Relaxed structures from a DFT study of the 180° domain wall on (11-20) in wurtzite Zn0.583Mg0.417O

They can include metastable forms and reference structures, such as a clean host or a free molecule. Learned potentials proposed many of the starting structures, and made any amorphous part.

The alloy with the wall at one place (Mg50O120Zn70), relaxed in r2SCAN+rVV10:
240
Lattice="10.2922 0 0.0024 0 11.2321 0.0005 0.0036 2.8089 24.4624" pbc="T T T"
O 2.745 3.094 0.868
Mg 4.75 3.112 0.871
O 7.896 3.084 0.86
Mg 9.9 3.095 0.854
Zn 7.351 4.949 0.859
O 0.157 4.956 0.855
Zn 2.191 4.954 0.871
O 5.313 4.963 0.853
O 2.698 8.71 0.85
Zn 4.747 8.747 0.868
O 7.925 8.71 0.865
Mg 9.923 8.714 0.871
O 0.132 10.592 0.852
Zn 2.17 10.574 0.883
O 5.35 10.582 0.869
Mg 7.357 10.559 0.856
Mg 7.294 7.774 2.448
Zn 9.87 0.301 2.487
Zn 2.148 2.13 2.468
O 5.319 2.143 2.466
O 0.177 2.164 2.468
Zn 7.298 2.158 2.489
O 2.748 5.903 2.486
Zn 4.726 5.897 2.458
O 7.898 5.912 2.469
Zn 9.882 5.917 2.466
O 0.204 7.784 2.48
Mg 2.172 7.77 2.466
O 5.322 7.778 2.471
O 2.785 11.506 2.479
Mg 4.751 11.503 2.478
O 7.885 11.51 2.48
O 2.735 3.087 4.093
Zn 4.719 3.079 4.088
O 7.924 3.092 4.101
Mg 9.887 3.084 4.093
Mg 7.311 4.946 4.064
O 0.183 4.955 4.093
Mg 2.154 4.956 4.097
O 5.34 4.952 4.083
O 2.728 8.691 4.105
Zn 4.711 8.707 4.109
O 7.916 8.684 4.079
Mg 9.884 8.692 4.107
O 0.174 10.569 4.096
Zn 2.154 10.579 4.097
O 5.331 10.571 4.098
Zn 7.313 10.553 4.113
Zn 2.158 2.143 5.717
O 0.175 2.151 5.71
O 5.345 2.156 5.714
Mg 7.313 2.15 5.7
O 2.777 5.893 5.699
Mg 4.746 5.871 5.702
O 7.876 5.894 5.694
Zn 9.863 5.915 5.71
O 0.199 7.778 5.725
Mg 2.168 7.753 5.741
O 5.296 7.755 5.727
Zn 7.28 7.781 5.705
O 2.752 11.506 5.724
Zn 4.733 11.518 5.713
O 7.902 11.514 5.72
Zn 9.883 11.506 5.734
O 2.753 3.086 7.341
Zn 4.736 3.093 7.345
O 7.902 3.078 7.323
Zn 9.883 3.089 7.338
O 0.18 4.969 7.334
Zn 2.165 4.974 7.326
O 5.329 4.966 7.334
Zn 7.315 4.95 7.333
O 2.757 8.716 7.34
Mg 4.73 8.708 7.346
O 7.899 8.696 7.338
Mg 9.867 8.699 7.335
O 0.197 10.558 7.344
O 5.304 10.577 7.343
Zn 7.287 10.566 7.326
Mg 2.163 10.588 7.351
O 5.345 7.758 8.943
Zn 9.852 11.504 8.945
O 0.167 2.148 8.965
Zn 2.152 2.128 8.955
O 5.351 2.159 8.964
Mg 7.318 2.181 8.956
O 2.783 5.892 8.956
Mg 4.751 5.892 8.959
O 7.88 5.896 8.967
Zn 9.863 5.889 8.972
O 0.163 7.769 8.955
Zn 2.152 7.754 8.953
Mg 7.307 7.772 8.96
O 2.774 11.501 8.968
Mg 4.741 11.535 8.953
O 7.873 11.524 8.951
O 2.73 3.089 10.584
Zn 4.717 3.072 10.598
O 7.937 3.083 10.575
Mg 9.895 3.097 10.588
O 0.214 4.949 10.569
Zn 7.3 4.933 10.599
Mg 2.173 4.972 10.572
O 5.312 4.953 10.585
O 2.748 8.71 10.575
Zn 4.732 8.692 10.566
O 7.897 8.693 10.58
Zn 9.871 8.717 10.586
O 0.199 10.583 10.575
Mg 2.165 10.581 10.592
O 5.304 10.577 10.567
Zn 7.291 10.556 10.573
O 0.139 2.139 12.199
Zn 2.189 2.105 12.194
O 5.344 2.148 12.196
Mg 7.342 2.158 12.177
O 2.722 5.9 12.187
Zn 4.76 5.919 12.195
O 7.894 5.89 12.196
Zn 9.923 5.901 12.165
O 0.143 7.775 12.203
Zn 2.19 7.754 12.179
O 5.345 7.762 12.178
Mg 7.346 7.751 12.201
O 2.791 11.503 12.188
Mg 4.789 11.524 12.193
O 7.827 11.516 12.189
Zn 9.874 11.508 12.178
Zn 0.236 3.091 13.92
O 2.281 3.091 13.892
Mg 5.367 3.111 13.903
O 7.368 3.092 13.903
Zn 7.971 4.924 13.91
Mg 2.786 4.968 13.904
O 4.779 4.952 13.905
O 10.016 4.963 13.901
Zn 0.207 8.733 13.923
O 2.248 8.714 13.902
Zn 5.373 8.706 13.91
O 7.406 8.697 13.903
Zn 2.83 10.564 13.92
O 4.875 10.581 13.908
Mg 7.911 10.559 13.889
O 9.914 10.579 13.908
Zn 2.834 2.142 15.516
O 4.809 2.155 15.513
Zn 7.981 2.16 15.504
O 9.961 2.157 15.531
Mg 0.248 5.929 15.512
O 2.209 5.908 15.511
Zn 5.413 5.882 15.487
O 7.397 5.899 15.506
Zn 2.841 7.768 15.515
O 4.824 7.764 15.526
Mg 7.964 7.771 15.509
O 9.93 7.78 15.532
Mg 0.241 11.518 15.494
O 2.21 11.51 15.507
Zn 5.425 11.529 15.535
O 7.405 11.513 15.52
Mg 0.235 3.116 17.143
O 2.205 3.092 17.124
Zn 5.415 3.089 17.133
O 7.397 3.094 17.144
Zn 2.837 4.954 17.116
O 4.814 4.962 17.128
Zn 7.981 4.978 17.148
O 9.958 4.982 17.127
Mg 0.264 8.735 17.121
O 2.237 8.713 17.14
O 7.378 8.716 17.128
Zn 2.85 10.593 17.13
Mg 7.973 10.586 17.149
O 9.941 10.592 17.127
Mg 5.405 8.701 17.151
O 4.831 10.577 17.15
Zn 2.83 2.156 18.735
Mg 5.393 5.907 18.741
Zn 8.001 7.777 18.75
O 9.988 7.783 18.75
Mg 0.245 11.522 18.739
O 2.215 11.519 18.748
O 4.808 2.164 18.758
Zn 7.981 2.158 18.781
O 9.961 2.16 18.754
Zn 0.271 5.891 18.758
O 2.258 5.895 18.753
O 7.362 5.911 18.76
Mg 2.828 7.768 18.756
O 4.795 7.772 18.758
Zn 5.415 11.526 18.781
O 7.399 11.514 18.772
Zn 0.256 3.11 20.368
O 2.24 3.091 20.372
Zn 5.399 3.102 20.386
O 7.382 3.11 20.381
Zn 2.867 4.951 20.371
O 4.844 4.989 20.386
Mg 7.979 4.974 20.365
O 9.942 4.979 20.384
Zn 0.276 8.715 20.388
O 2.264 8.722 20.37
Mg 5.401 8.718 20.366
O 7.375 8.71 20.374
Mg 2.832 10.602 20.363
O 4.798 10.582 20.388
Zn 8.009 10.575 20.396
O 9.99 10.597 20.38
Mg 0.279 5.904 21.989
O 2.244 5.903 21.988
Mg 5.401 5.914 22.033
O 7.372 5.901 21.984
Zn 2.843 7.781 22.008
O 4.824 7.781 21.992
Zn 7.984 7.771 22.005
O 9.965 7.764 21.999
Mg 0.27 11.528 22.004
O 2.235 11.508 21.994
Mg 5.424 11.532 21.98
O 7.39 11.516 22.014
Zn 2.839 13.376 21.993
O 4.816 13.386 22.005
Zn 7.985 13.396 21.998
O 9.965 13.391 21.999
Zn 0.232 3.132 23.596
O 2.28 3.095 23.617
Mg 5.368 3.111 23.611
O 7.374 3.096 23.606
Zn 7.951 4.944 23.584
Zn 2.818 4.959 23.596
O 4.843 4.97 23.63
O 9.987 4.982 23.599
Zn 0.227 8.733 23.603
O 2.265 8.721 23.617
Zn 5.367 8.738 23.607
O 7.407 8.72 23.609
Mg 2.823 10.578 23.605
O 4.823 10.605 23.598
Mg 7.977 10.566 23.618
O 9.982 10.594 23.609

The alloy with the wall at one place (Mg50O120Zn70), relaxed in r2SCAN+rVV10:
240
Lattice="10.2922 0 0.0018 0 11.2321 0.0001 0.0022 2.808 24.4619" pbc="T T T"
O 2.79 3.102 0.849
Mg 2.191 4.945 0.849
O 5.27 4.967 0.85
O 2.733 8.701 0.848
O 0.139 10.581 0.843
Mg 4.784 3.092 0.861
O 7.824 3.08 0.854
Zn 9.877 3.105 0.859
O 0.195 4.943 0.856
Zn 7.314 4.95 0.869
Zn 4.767 8.722 0.879
O 7.855 8.704 0.859
Zn 9.893 8.719 0.857
Zn 2.179 10.553 0.857
O 5.323 10.578 0.864
Mg 7.332 10.564 0.858
Zn 2.147 2.166 2.43
Mg 9.886 5.894 2.445
O 2.726 0.282 2.466
Mg 9.887 0.301 2.455
O 5.323 2.141 2.474
Zn 7.302 2.132 2.492
O 0.169 2.168 2.468
O 2.721 5.908 2.463
Zn 4.704 5.917 2.457
O 7.923 5.902 2.455
O 0.146 7.771 2.472
Zn 2.128 7.784 2.467
O 5.333 7.774 2.485
Mg 7.298 7.755 2.46
Zn 4.712 11.507 2.475
O 7.922 11.503 2.466
O 2.731 3.096 4.076
Zn 4.715 3.088 4.078
O 7.928 3.089 4.093
Mg 9.898 3.113 4.1
Zn 7.293 4.948 4.058
O 0.168 4.981 4.078
Zn 2.146 4.981 4.107
O 5.316 4.96 4.073
O 2.731 8.704 4.102
Mg 4.702 8.717 4.081
O 7.889 8.721 4.069
Mg 9.861 8.713 4.098
O 0.134 10.589 4.085
Zn 2.115 10.575 4.087
O 5.332 10.572 4.091
Mg 7.299 10.598 4.094
O 0.178 2.155 5.703
Zn 2.156 2.16 5.708
O 5.319 2.166 5.708
Zn 7.3 2.153 5.711
O 2.775 5.906 5.715
Mg 4.744 5.879 5.703
O 7.865 5.902 5.696
Zn 9.851 5.918 5.697
O 0.182 7.785 5.708
Mg 2.147 7.76 5.731
O 5.282 7.768 5.697
Zn 7.269 7.784 5.68
O 2.727 11.51 5.71
Zn 4.711 11.527 5.69
O 7.919 11.52 5.705
Mg 9.889 11.519 5.728
O 2.752 3.094 7.332
Zn 4.737 3.118 7.335
O 7.905 3.101 7.323
Zn 9.888 3.094 7.326
O 0.155 4.98 7.326
Zn 2.135 4.961 7.313
O 5.342 4.987 7.338
Mg 7.306 4.962 7.323
O 2.779 8.714 7.321
Mg 4.753 8.71 7.329
O 7.867 8.715 7.322
Zn 9.855 8.725 7.332
O 0.196 10.591 7.336
Mg 2.163 10.572 7.339
O 5.295 10.591 7.329
Zn 7.276 10.608 7.318
O 5.324 2.163 8.95
Zn 7.302 2.152 8.931
O 2.753 5.899 8.943
O 7.919 5.901 8.931
O 0.181 7.775 8.945
Zn 2.164 7.782 8.945
O 5.321 7.767 8.946
Mg 4.725 11.545 8.942
Mg 9.866 11.512 8.95
O 0.174 2.149 8.957
Zn 2.154 2.151 8.96
Mg 4.725 5.901 8.967
Mg 9.884 5.913 8.96
Zn 7.301 7.766 8.97
O 2.759 11.51 8.953
O 7.901 11.51 8.956
Zn 2.187 4.932 10.546
Zn 7.328 4.967 10.534
O 5.313 10.597 10.549
O 2.788 3.092 10.556
Mg 4.789 3.116 10.563
O 7.835 3.096 10.565
Zn 9.889 3.121 10.554
O 0.157 4.967 10.558
O 5.297 4.979 10.572
O 2.732 8.722 10.562
Zn 4.771 8.729 10.556
O 7.888 8.715 10.566
Zn 9.928 8.739 10.559
O 0.174 10.6 10.558
Mg 2.181 10.578 10.565
Mg 7.312 10.562 10.56
Zn 2.82 2.123 12.272
O 4.871 2.165 12.276
Mg 7.928 2.16 12.284
O 9.922 2.158 12.275
Mg 0.232 5.902 12.272
O 2.235 5.895 12.274
Mg 5.388 5.922 12.277
O 7.394 5.898 12.278
Zn 2.781 7.76 12.275
O 4.819 7.771 12.267
Zn 7.95 7.758 12.282
O 9.983 7.765 12.27
Mg 0.215 11.542 12.277
O 2.217 11.522 12.28
Zn 5.4 11.533 12.29
O 7.441 11.516 12.26
Zn 0.256 3.099 13.869
O 2.246 3.082 13.877
Mg 5.383 3.089 13.917
O 7.346 3.086 13.899
Zn 7.983 4.941 13.891
Zn 2.841 4.959 13.89
O 4.813 4.957 13.875
O 9.96 4.968 13.888
Zn 0.262 8.726 13.877
O 2.246 8.723 13.889
Zn 5.407 8.705 13.87
O 7.385 8.709 13.892
Mg 2.837 10.594 13.873
O 4.808 10.585 13.89
Mg 7.969 10.569 13.87
O 9.938 10.593 13.887
Zn 2.812 2.127 15.514
O 4.795 2.139 15.519
Zn 7.975 2.157 15.518
O 9.956 2.151 15.502
Mg 0.253 5.879 15.516
O 2.215 5.893 15.504
Zn 5.422 5.902 15.485
O 7.404 5.904 15.512
Mg 2.832 7.745 15.485
O 4.802 7.77 15.503
Mg 7.988 7.773 15.5
O 9.958 7.755 15.501
Mg 0.244 11.51 15.507
O 2.212 11.49 15.506
Zn 5.42 11.504 15.537
O 7.403 11.499 15.506
Zn 0.245 3.108 17.12
O 2.226 3.091 17.123
Zn 5.393 3.066 17.147
O 7.375 3.082 17.142
Zn 2.845 4.956 17.108
O 4.827 4.96 17.119
Mg 7.947 4.952 17.13
O 9.916 4.966 17.129
Zn 0.274 8.695 17.119
O 2.26 8.7 17.102
Mg 5.404 8.702 17.117
O 7.372 8.699 17.117
Mg 2.822 10.579 17.131
O 4.79 10.563 17.139
Zn 8 10.566 17.144
O 9.985 10.58 17.143
Mg 2.812 2.168 18.744
O 2.238 5.884 18.746
O 7.379 5.893 18.744
Zn 2.829 7.763 18.733
O 4.812 7.784 18.745
O 2.234 11.525 18.744
Mg 5.405 11.527 18.728
Zn 0.256 5.877 18.75
Zn 5.398 5.916 18.751
Zn 7.974 7.771 18.754
O 9.96 7.765 18.75
Mg 0.266 11.498 18.773
O 7.377 11.503 18.759
O 4.777 13.378 18.763
Zn 7.991 13.374 18.76
O 9.976 13.372 18.75
Zn 0.267 3.113 20.357
O 2.248 3.088 20.375
Mg 5.397 3.08 20.364
O 7.365 3.093 20.368
Zn 2.844 4.965 20.383
O 4.826 4.959 20.375
Mg 7.964 4.962 20.357
O 9.931 4.967 20.383
Zn 0.27 8.714 20.368
O 2.254 8.698 20.37
Mg 5.397 8.687 20.381
O 7.364 8.707 20.375
Zn 2.852 10.578 20.357
O 4.838 10.569 20.351
Mg 7.97 10.569 20.379
O 9.933 10.572 20.373
Mg 0.253 5.879 22.002
O 2.215 5.898 22.003
Zn 5.421 5.914 22.003
O 7.403 5.891 21.985
Mg 2.819 7.76 21.998
O 4.778 7.766 21.987
Zn 7.986 7.765 21.993
O 9.976 7.753 21.991
Zn 0.256 11.488 22
O 2.233 11.506 21.988
Zn 5.401 11.536 21.977
O 7.383 11.509 21.99
Mg 2.806 13.373 21.997
O 4.768 13.391 21.978
Zn 7.979 13.383 21.996
O 9.972 13.38 21.988
Zn 0.228 3.118 23.595
O 2.275 3.093 23.609
Mg 5.361 3.072 23.59
O 7.36 3.081 23.6
O 4.881 4.95 23.615
Mg 7.915 4.936 23.605
Zn 2.833 4.95 23.595
O 9.914 4.955 23.599
Zn 0.224 8.721 23.597
O 2.261 8.699 23.603
Zn 5.364 8.713 23.587
O 7.394 8.702 23.605
Zn 2.806 10.547 23.588
O 4.851 10.589 23.607
Mg 7.922 10.57 23.614
O 9.925 10.562 23.603

The alloy with the wall at one place (Mg50O120Zn70), relaxed in r2SCAN+rVV10:
240
Lattice="10.2922 0 0 0 11.2321 0 0.0066 2.8082 24.4619" pbc="T T T"
O 2.79 3.103 0.849
Mg 2.191 4.945 0.849
O 5.27 4.967 0.85
O 2.733 8.701 0.849
O 0.139 10.581 0.844
Mg 4.784 3.092 0.86
O 7.823 3.081 0.855
Zn 9.876 3.106 0.858
O 0.195 4.943 0.857
Zn 7.313 4.95 0.871
Zn 4.767 8.721 0.879
O 7.855 8.704 0.86
Zn 9.893 8.719 0.856
Zn 2.179 10.553 0.857
O 5.323 10.577 0.863
Mg 7.331 10.565 0.858
Zn 2.147 2.166 2.429
Mg 9.886 5.895 2.444
O 2.726 0.282 2.467
Mg 9.888 0.301 2.453
O 5.324 2.14 2.472
Zn 7.302 2.132 2.494
O 0.169 2.169 2.469
O 2.721 5.908 2.463
Zn 4.704 5.917 2.458
O 7.923 5.902 2.457
O 0.146 7.771 2.473
Zn 2.128 7.784 2.467
O 5.334 7.774 2.486
Mg 7.298 7.755 2.461
Zn 4.712 11.507 2.474
O 7.922 11.503 2.466
O 2.732 3.096 4.074
Zn 4.716 3.088 4.077
O 7.929 3.09 4.096
Mg 9.899 3.114 4.1
Zn 7.295 4.949 4.06
O 0.169 4.982 4.079
Zn 2.147 4.981 4.109
O 5.318 4.96 4.073
O 2.733 8.704 4.103
Mg 4.704 8.717 4.082
O 7.889 8.721 4.07
Mg 9.862 8.713 4.097
O 0.136 10.589 4.085
Zn 2.117 10.575 4.088
O 5.333 10.571 4.089
Mg 7.299 10.598 4.094
O 0.178 2.155 5.704
Zn 2.154 2.156 5.701
O 5.323 2.164 5.704
Zn 7.303 2.153 5.714
O 2.777 5.906 5.715
Mg 4.746 5.879 5.702
O 7.865 5.901 5.7
Zn 9.851 5.92 5.696
O 0.183 7.787 5.71
Mg 2.148 7.759 5.729
O 5.283 7.767 5.697
Zn 7.269 7.782 5.68
O 2.727 11.507 5.713
Zn 4.711 11.527 5.687
O 7.923 11.52 5.703
Mg 9.891 11.519 5.725
O 2.758 3.099 7.319
Zn 4.742 3.121 7.332
O 7.909 3.103 7.328
Zn 9.895 3.094 7.333
O 0.159 4.978 7.323
Zn 2.135 4.96 7.317
O 5.348 4.986 7.338
Mg 7.309 4.961 7.331
O 2.783 8.714 7.319
Mg 4.755 8.708 7.335
O 7.871 8.718 7.322
Zn 9.859 8.725 7.338
O 0.199 10.591 7.337
Mg 2.162 10.568 7.346
O 5.303 10.585 7.32
Zn 7.28 10.607 7.317
O 0.172 2.149 8.948
Zn 2.201 2.131 8.921
O 5.299 2.171 8.937
Zn 7.333 2.158 8.929
O 2.725 5.901 8.939
O 7.913 5.896 8.929
Mg 9.912 5.92 8.946
Zn 7.334 7.744 8.943
O 0.158 7.779 8.943
Zn 2.193 7.774 8.926
O 5.301 7.761 8.941
O 2.763 11.508 8.942
O 7.875 11.523 8.944
Mg 9.882 11.531 8.93
Mg 4.768 11.555 8.918
Mg 4.732 5.908 8.951
O 2.285 3.083 10.647
Mg 5.35 3.118 10.642
O 2.25 8.727 10.646
O 4.837 10.595 10.638
O 9.938 10.596 10.649
Zn 0.238 3.115 10.665
O 7.353 3.102 10.663
Zn 7.95 4.944 10.656
Zn 2.796 4.955 10.677
O 4.822 4.975 10.658
O 9.986 4.969 10.651
Zn 0.209 8.742 10.66
Zn 5.356 8.719 10.657
O 7.391 8.704 10.654
Mg 2.831 10.575 10.664
Mg 7.929 10.557 10.652
Zn 2.849 2.123 12.262
O 4.83 2.162 12.27
Mg 7.969 2.174 12.261
O 9.934 2.152 12.259
Mg 0.249 5.895 12.264
O 2.216 5.902 12.279
Mg 5.395 5.91 12.259
O 7.368 5.893 12.268
Zn 2.812 7.779 12.257
O 4.795 7.769 12.265
Zn 7.976 7.764 12.26
O 9.957 7.764 12.266
Mg 0.253 11.521 12.254
O 2.217 11.5 12.262
Zn 5.435 11.52 12.264
O 7.414 11.526 12.262
Zn 0.259 3.097 13.877
O 2.246 3.078 13.881
Mg 5.382 3.081 13.915
O 7.35 3.079 13.888
Zn 7.979 4.941 13.892
Zn 2.844 4.956 13.899
O 4.817 4.955 13.874
O 9.958 4.968 13.885
Zn 0.262 8.729 13.885
O 2.245 8.723 13.892
Zn 5.411 8.706 13.878
O 7.388 8.708 13.889
Mg 2.838 10.595 13.884
O 4.811 10.587 13.889
Mg 7.966 10.574 13.878
O 9.94 10.599 13.881
Zn 2.813 2.13 15.517
O 4.796 2.138 15.521
Zn 7.97 2.159 15.516
O 9.952 2.152 15.502
Mg 0.251 5.878 15.516
O 2.213 5.893 15.506
Zn 5.421 5.899 15.484
O 7.404 5.903 15.51
Mg 2.83 7.745 15.485
O 4.801 7.767 15.504
Mg 7.985 7.773 15.498
O 9.956 7.754 15.499
Mg 0.241 11.512 15.506
O 2.21 11.493 15.509
Zn 5.417 11.501 15.536
O 7.402 11.501 15.512
Zn 0.243 3.109 17.122
O 2.224 3.092 17.127
Zn 5.392 3.066 17.149
O 7.373 3.083 17.142
Zn 2.844 4.956 17.111
O 4.825 4.96 17.12
Mg 7.946 4.953 17.131
O 9.914 4.967 17.128
Zn 0.273 8.695 17.12
O 2.259 8.699 17.102
Mg 5.402 8.701 17.118
O 7.37 8.697 17.116
Mg 2.82 10.579 17.133
O 4.788 10.562 17.14
Zn 7.999 10.565 17.147
O 9.984 10.58 17.14
Mg 2.811 2.167 18.746
O 2.236 5.885 18.748
O 7.378 5.893 18.744
Zn 2.828 7.763 18.734
O 4.811 7.784 18.746
O 9.958 7.765 18.749
O 2.232 11.524 18.746
Mg 5.404 11.527 18.728
O 9.974 13.372 18.749
Zn 0.255 5.878 18.751
Zn 5.396 5.916 18.752
Zn 7.972 7.771 18.754
Mg 0.265 11.498 18.774
O 7.376 11.503 18.761
O 4.776 13.378 18.764
Zn 7.989 13.374 18.76
Zn 0.265 3.112 20.358
O 2.247 3.088 20.377
Mg 5.396 3.079 20.365
O 7.364 3.093 20.369
Zn 2.842 4.965 20.384
O 4.824 4.958 20.376
Mg 7.962 4.962 20.358
O 9.929 4.967 20.381
Zn 0.269 8.714 20.369
O 2.253 8.698 20.371
Mg 5.396 8.687 20.381
O 7.362 8.707 20.375
Zn 2.85 10.577 20.359
O 4.836 10.569 20.351
Mg 7.969 10.569 20.38
O 9.932 10.572 20.372
Mg 0.251 5.879 22.003
O 2.213 5.898 22.003
Zn 5.42 5.914 22.003
O 7.402 5.891 21.985
Mg 2.818 7.76 21.999
O 4.776 7.766 21.988
Zn 7.985 7.766 21.994
O 9.975 7.753 21.989
Zn 0.255 11.488 22.001
O 2.231 11.506 21.989
Zn 5.4 11.536 21.977
O 7.382 11.509 21.991
Mg 2.804 13.373 21.998
O 4.766 13.391 21.978
Zn 7.978 13.383 21.997
O 9.971 13.38 21.987
Zn 0.227 3.119 23.596
O 2.274 3.094 23.61
Mg 5.36 3.071 23.59
O 7.359 3.082 23.6
O 4.88 4.95 23.615
Mg 7.914 4.937 23.606
Zn 2.832 4.95 23.595
O 9.912 4.955 23.598
Zn 0.222 8.721 23.598
O 2.259 8.699 23.603
Zn 5.363 8.713 23.587
O 7.394 8.703 23.605
Zn 2.805 10.547 23.589
O 4.849 10.588 23.607
Mg 7.921 10.57 23.616
O 9.924 10.562 23.602

The alloy with the wall at one place (Mg50O120Zn70), relaxed in r2SCAN+rVV10:
240
Lattice="10.2922 0 0 0 11.2321 0 0.0066 2.8082 24.4619" pbc="T T T"
O 0.145 10.58 0.85
O 2.797 3.102 0.856
Mg 4.791 3.091 0.867
O 7.83 3.08 0.861
Zn 9.883 3.105 0.863
O 0.202 4.942 0.863
Mg 2.198 4.944 0.855
Zn 7.32 4.949 0.876
O 5.277 4.966 0.856
O 2.74 8.7 0.854
Zn 4.774 8.72 0.885
O 7.861 8.703 0.866
Zn 9.9 8.718 0.862
Zn 2.186 10.552 0.863
O 5.33 10.577 0.87
Mg 7.338 10.564 0.865
Zn 2.154 2.165 2.436
Mg 9.893 5.894 2.45
Mg 9.894 0.3 2.459
O 5.33 2.139 2.48
Zn 7.309 2.131 2.499
O 0.176 2.167 2.473
O 2.728 5.907 2.469
Zn 4.71 5.916 2.463
O 7.93 5.901 2.462
O 0.152 7.77 2.479
Zn 2.135 7.784 2.473
O 5.34 7.773 2.492
Mg 7.305 7.754 2.467
O 2.733 11.514 2.472
Zn 4.718 11.506 2.481
O 7.929 11.502 2.474
O 2.739 3.096 4.081
Zn 4.722 3.087 4.084
O 7.936 3.088 4.101
Mg 9.906 3.112 4.103
Zn 7.301 4.947 4.065
O 0.175 4.98 4.084
Zn 2.153 4.98 4.114
O 5.324 4.959 4.079
O 2.739 8.703 4.108
Mg 4.71 8.716 4.088
O 7.896 8.72 4.076
Mg 9.868 8.712 4.102
O 0.141 10.588 4.091
Zn 2.122 10.574 4.092
O 5.339 10.57 4.097
Mg 7.306 10.597 4.102
O 0.185 2.154 5.707
Zn 2.163 2.16 5.712
O 5.327 2.164 5.714
Zn 7.308 2.152 5.719
O 2.782 5.905 5.721
Mg 4.751 5.878 5.708
O 7.872 5.901 5.704
Zn 9.858 5.918 5.7
O 0.189 7.784 5.714
Mg 2.155 7.759 5.736
O 5.288 7.766 5.703
Zn 7.276 7.783 5.688
O 2.734 11.509 5.714
Zn 4.718 11.525 5.695
O 7.926 11.518 5.713
Mg 9.895 11.518 5.731
O 2.761 3.095 7.336
Zn 4.747 3.115 7.343
O 7.911 3.1 7.331
Zn 9.895 3.091 7.33
O 0.162 4.978 7.332
Zn 2.143 4.963 7.322
O 5.352 4.984 7.342
Mg 7.316 4.962 7.334
O 2.786 8.714 7.326
Mg 4.76 8.709 7.337
O 7.874 8.716 7.329
Zn 9.863 8.723 7.338
O 0.202 10.589 7.34
Mg 2.169 10.572 7.343
O 5.303 10.59 7.333
Zn 7.285 10.61 7.33
Zn 7.31 2.157 8.942
O 7.919 5.899 8.945
Zn 2.167 7.78 8.943
Mg 4.734 11.544 8.942
O 0.179 2.149 8.959
Zn 2.158 2.152 8.957
O 5.329 2.169 8.964
O 2.761 5.897 8.95
Mg 4.736 5.897 8.965
Mg 9.888 5.912 8.958
O 0.184 7.778 8.954
O 5.325 7.768 8.955
Zn 7.304 7.767 8.971
O 2.765 11.509 8.956
O 7.9 11.508 8.971
Mg 9.871 11.509 8.95
O 2.788 3.097 10.571
Mg 4.758 3.103 10.588
O 7.889 3.101 10.578
Zn 9.874 3.12 10.568
O 0.18 4.983 10.576
Zn 2.149 4.959 10.578
O 5.315 4.974 10.588
Zn 7.291 4.979 10.571
O 2.761 8.719 10.572
Zn 4.745 8.719 10.584
O 7.911 8.72 10.579
Zn 9.897 8.726 10.586
O 0.201 10.598 10.569
Mg 2.167 10.582 10.575
O 5.329 10.602 10.565
Mg 7.298 10.579 10.597
Mg 7.358 2.138 12.194
O 0.135 2.165 12.193
Zn 2.173 2.15 12.157
O 5.352 2.163 12.188
O 2.75 5.901 12.193
Mg 4.756 5.923 12.197
O 7.903 5.895 12.194
Mg 9.906 5.905 12.198
O 0.163 7.765 12.195
Zn 2.196 7.765 12.179
O 5.318 7.772 12.188
Zn 7.355 7.759 12.186
O 2.706 11.518 12.193
O 7.923 11.521 12.178
Mg 9.921 11.522 12.184
Zn 4.756 11.559 12.174
Zn 0.228 3.116 13.917
O 2.276 3.077 13.892
Mg 5.367 3.089 13.922
O 7.369 3.081 13.916
Zn 2.804 4.941 13.925
O 4.835 4.95 13.89
Zn 7.944 4.926 13.92
O 9.982 4.966 13.908
Zn 0.233 8.735 13.912
O 2.268 8.718 13.9
Zn 5.375 8.726 13.9
O 7.404 8.715 13.902
Mg 2.819 10.579 13.903
O 4.822 10.593 13.9
Mg 7.95 10.567 13.884
O 9.96 10.588 13.906
Zn 2.822 2.124 15.518
O 4.803 2.137 15.524
O 9.956 2.148 15.517
Zn 7.975 2.156 15.528
Mg 0.259 5.884 15.521
O 2.218 5.895 15.516
Zn 5.424 5.899 15.482
O 7.406 5.907 15.519
Mg 2.837 7.744 15.485
O 4.805 7.768 15.51
Mg 7.987 7.775 15.496
O 9.956 7.752 15.511
Mg 0.251 11.514 15.512
O 2.214 11.492 15.518
Zn 5.421 11.504 15.54
O 7.404 11.503 15.513
Zn 0.252 3.112 17.134
O 2.233 3.09 17.13
Zn 2.853 4.953 17.12
O 4.833 4.962 17.126
Mg 7.953 4.954 17.138
O 9.922 4.969 17.133
Zn 0.278 8.698 17.129
O 2.264 8.698 17.106
Mg 5.41 8.701 17.125
O 7.377 8.697 17.121
Mg 2.827 10.576 17.141
O 4.795 10.562 17.145
Zn 8.005 10.564 17.148
O 9.99 10.582 17.147
Zn 5.399 3.068 17.153
O 7.38 3.085 17.153
Zn 2.834 7.763 18.738
Mg 5.411 11.527 18.733
Mg 2.818 2.167 18.75
Zn 0.262 5.878 18.758
O 2.243 5.884 18.754
Zn 5.404 5.916 18.758
O 7.385 5.894 18.751
O 4.817 7.784 18.751
Zn 7.979 7.772 18.759
O 9.965 7.766 18.756
Mg 0.271 11.499 18.78
O 2.239 11.524 18.752
O 7.383 11.502 18.764
O 4.783 13.378 18.768
Zn 7.996 13.373 18.768
O 9.981 13.372 18.757
Zn 0.273 3.113 20.366
O 2.255 3.087 20.382
Mg 5.403 3.079 20.37
O 7.37 3.093 20.376
Zn 2.849 4.965 20.39
O 4.832 4.958 20.382
Mg 7.969 4.962 20.364
O 9.936 4.967 20.388
Zn 0.276 8.714 20.376
O 2.26 8.698 20.376
Mg 5.403 8.687 20.387
O 7.369 8.707 20.381
Zn 2.858 10.577 20.365
O 4.843 10.569 20.356
Mg 7.976 10.569 20.385
O 9.939 10.572 20.379
Mg 0.258 5.879 22.009
O 2.22 5.897 22.01
Zn 5.427 5.914 22.01
O 7.409 5.891 21.992
Mg 2.825 7.76 22.005
O 4.783 7.766 21.993
Zn 7.991 7.765 21.999
O 9.982 7.753 21.996
Zn 0.262 11.488 22.008
O 2.238 11.505 21.995
Zn 5.407 11.536 21.983
O 7.389 11.508 21.997
Mg 2.812 13.372 22.003
O 4.773 13.391 21.984
Zn 7.985 13.383 22.003
O 9.978 13.38 21.994
Zn 0.234 3.118 23.603
O 2.281 3.093 23.616
Mg 5.367 3.071 23.596
O 7.366 3.081 23.607
Zn 2.84 4.95 23.601
O 4.888 4.949 23.621
Mg 7.92 4.936 23.612
O 9.919 4.954 23.604
Zn 0.23 8.72 23.604
O 2.267 8.698 23.609
Zn 5.37 8.712 23.593
O 7.401 8.702 23.611
Zn 2.812 10.546 23.595
O 4.857 10.588 23.613
Mg 7.928 10.57 23.621
O 9.931 10.562 23.608
